Relaxed surfaces of Fe5Ir4 (I4/mmm)

Miller indices refer to the conventional cell with roughly a = 8.0 Å, c = 3.7 Å. A slab's termination, or an adsorbate's site, needn't be the most stable one. Unless it was free, the lattice is the bulk crystal's, which may come from another functional.

A (211) slab (50 Fe and 40 Ir atoms), relaxed in r2SCAN:
90
Lattice="8.8678 0 0 -2.8451 10.4928 0 0 0 26.2685" pbc="T T F"
Fe 3.593 3.298 7.344
Fe 1.552 5.089 7.34
Fe -2.263 8.545 7.344
Fe 4.563 10.336 7.34
Ir 5.533 1.58 7.398
Ir -0.324 6.827 7.398
Fe 6.073 4.013 7.884
Fe 0.217 9.26 7.884
Ir 1.003 0.451 8.071
Ir 7.933 2.184 8.09
Ir 4.014 5.697 8.071
Ir 2.077 7.43 8.09
Ir 3.448 1.113 8.759
Fe 1.526 2.949 8.809
Ir 6.46 6.36 8.759
Fe 4.537 8.196 8.809
Fe -0.431 4.646 8.871
Fe 2.581 9.893 8.871
Fe 7.948 0.131 9.768
Fe 5.978 1.901 9.804
Ir 4.066 3.645 9.755
Fe 2.092 5.377 9.768
Fe 0.121 7.147 9.804
Ir -1.79 8.892 9.755
Ir 6.493 4.312 10.545
Ir 0.637 9.559 10.545
Fe 1.567 0.813 10.563
Ir -0.345 2.578 10.629
Fe 4.578 6.06 10.563
Ir 2.666 7.824 10.629
Fe 4.034 1.465 11.4
Ir 2.084 3.188 11.427
Fe 0.161 4.996 11.437
Fe 7.046 6.711 11.4
Ir 5.095 8.435 11.427
Fe 3.172 10.243 11.437
Ir 8.536 0.427 12.285
Fe 6.557 2.163 12.307
Fe 4.597 3.893 12.292
Ir 2.679 5.673 12.285
Fe 0.701 7.409 12.307
Fe -1.259 9.139 12.292
Ir 2.093 1.086 13.115
Fe 0.166 2.829 13.134
Ir 5.105 6.332 13.115
Fe 3.178 8.075 13.134
Ir 7.107 4.571 13.154
Ir 1.251 9.818 13.154
Fe 4.603 1.764 13.977
Fe 2.643 3.494 13.961
Ir 0.665 5.23 13.984
Fe -1.254 7.011 13.977
Fe 5.654 8.741 13.961
Ir 3.676 10.477 13.984
Fe 0.172 0.661 14.831
Ir 7.116 2.469 14.842
Fe 3.183 5.907 14.831
Ir 1.26 7.715 14.842
Fe 5.166 4.192 14.869
Fe -0.691 9.439 14.869
Ir 0.677 3.08 15.639
Ir 3.689 8.326 15.639
Ir 2.707 1.345 15.724
Fe -1.234 4.844 15.705
Ir 5.718 6.591 15.724
Fe 1.777 10.09 15.705
Fe 7.109 0.28 16.5
Ir 5.134 2.012 16.514
Fe 3.222 3.756 16.465
Fe 1.252 5.526 16.5
Ir -0.722 7.258 16.514
Fe 6.234 9.003 16.465
Fe 0.763 1.011 17.398
Fe 3.775 6.257 17.398
Fe 7.674 2.708 17.46
Ir 5.752 4.544 17.509
Fe 1.818 7.954 17.46
Ir -0.105 9.79 17.509
Ir 1.267 3.473 18.179
Ir -0.671 5.206 18.198
Ir 4.278 8.72 18.179
Ir 2.341 10.453 18.198
Fe 3.127 1.644 18.384
Fe 6.138 6.89 18.384
Fe 7.649 0.568 18.928
Fe 5.607 2.359 18.924
Ir 3.668 4.077 18.871
Fe 1.792 5.814 18.928
Fe -0.25 7.605 18.924
Ir -2.189 9.323 18.871

A (101) slab (40 Fe and 32 Ir atoms), relaxed in r2SCAN with the first 24 atoms held:
72
Lattice="8.1254 0 0 0 8.9638 0 0 0 26.2773" pbc="T T F"
Fe 0 0.296 11.508
Ir 2.727 0.26 11.523
Ir 5.398 0.26 11.523
Ir 1.336 4.742 11.523
Ir 6.79 4.742 11.523
Fe 4.063 4.778 11.508
Ir 1.336 2.294 12.58
Fe 4.063 2.258 12.595
Ir 6.79 2.294 12.58
Fe 0 6.74 12.595
Ir 2.727 6.776 12.58
Ir 5.398 6.776 12.58
Fe 0 4.222 13.682
Fe 2.709 4.222 13.682
Fe 5.417 4.222 13.682
Fe 1.354 8.704 13.682
Fe 4.063 8.704 13.682
Fe 6.772 8.704 13.682
Fe 0 1.704 14.769
Ir 2.727 1.668 14.784
Ir 5.398 1.668 14.784
Ir 1.336 6.149 14.784
Ir 6.79 6.149 14.784
Fe 4.063 6.185 14.769
Fe 0 1.585 7.24
Fe 4.063 6.067 7.24
Fe 2.816 1.372 7.41
Fe 5.31 1.372 7.41
Fe 1.247 5.854 7.41
Fe 6.879 5.854 7.41
Ir 1.377 3.376 8.198
Ir 6.749 3.376 8.198
Ir 2.686 7.858 8.198
Ir 5.44 7.858 8.198
Fe 4.063 3.377 8.273
Fe 0 7.858 8.273
Ir 1.303 0.823 9.315
Ir 6.822 0.823 9.315
Ir 2.76 5.304 9.315
Ir 5.366 5.304 9.315
Fe 4.063 0.868 9.411
Fe 0 5.35 9.411
Fe 0 2.829 10.34
Fe 4.063 7.311 10.34
Fe 2.692 2.816 10.409
Fe 5.433 2.816 10.409
Fe 1.37 7.298 10.409
Fe 6.755 7.298 10.409
Ir 1.352 3.683 15.85
Ir 6.773 3.683 15.85
Ir 2.711 8.165 15.85
Ir 5.415 8.165 15.85
Fe 4.063 3.64 15.951
Fe 0 8.122 15.951
Fe 4.063 1.139 16.941
Fe 1.35 1.193 16.91
Fe 6.775 1.193 16.91
Fe 0 5.621 16.941
Fe 2.712 5.675 16.91
Fe 5.413 5.675 16.91
Fe 0 3.125 18.1
Fe 4.063 7.607 18.1
Ir 2.69 3.128 18.159
Ir 5.435 3.128 18.159
Ir 1.372 7.609 18.159
Ir 6.753 7.609 18.159
Fe 0 0.641 18.909
Ir 2.728 0.668 18.949
Ir 5.397 0.668 18.949
Ir 1.334 5.149 18.949
Fe 4.063 5.123 18.909
Ir 6.791 5.149 18.949
